Relaxed crystal structures

Na3NpO4 (Fmmm), relaxed in PBE:
{"group": "Fmmm", "cell": {"a": 6.684, "b": 9.795, "c": 13.363}, "sites": [["Na", "8e", 0.25, 0.25, 0], ["Na", "8f", 0.25, 0.25, 0.25], ["Na", "8i", 0, 0, 0.1176], ["Np", "8i", 0, 0, 0.3693], ["O", "8d", 0.25, 0, 0.25], ["O", "8g", 0.2791, 0, 0], ["O", "16m", 0, 0.2025, 0.3726]]}

BaNpO3 (Pnma), relaxed in PBE:
{"group": "Pnma", "cell": {"a": 6.22, "b": 8.773, "c": 6.24}, "sites": [["Np", "4b", 0, 0, 0.5], ["Ba", "4c", 0.017, 0.25, 0.9937], ["O", "4c", 0.4881, 0.25, 0.0726], ["O", "8d", 0.272, 0.039, 0.7294]]}

CsNpO4 (P4/mmm), relaxed in PBE:
{"group": "P4/mmm", "cell": {"a": 4.234, "c": 6.656}, "sites": [["Np", "1a", 0, 0, 0], ["Cs", "1d", 0.5, 0.5, 0.5], ["O", "2f", 0, 0.5, 0], ["O", "2g", 0, 0, 0.2779]]}

CsNpO4 (P21/c), relaxed in PBE:
{"group": "P2_1/c", "cell": {"a": 6.673, "b": 6.052, "c": 5.891, "beta": 92.16}, "sites": [["Np", "2a", 0, 0, 0], ["Cs", "2d", 0.5, 0, 0.5], ["O", "4e", 0.2718, 0.0611, -0.0042], ["O", "4e", 0.9478, 0.2975, 0.2424]]}

CsNpO4 (Cmcm), no spin, relaxed in PBE:
{"group": "Cmcm", "cell": {"a": 4.252, "b": 13.84, "c": 8.368}, "sites": [["Np", "4a", 0, 0, 0], ["Cs", "4c", 0, 0.7316, 0.25], ["O", "4b", 0, 0.5, 0], ["O", "4c", 0, -0.0295, 0.25], ["O", "8f", 0, 0.1314, 1.0409]]}

NpGeO4 (I41/amd), relaxed in PBE:
{"group": "I4_1/amd", "origin": 2, "cell": {"a": 7.153, "c": 6.512}, "sites": [["Np", "4a", 0, 0.75, 0.125], ["Ge", "4b", 0, 0.25, 0.375], ["O", "16h", 0, 0.0669, 0.1902]]}
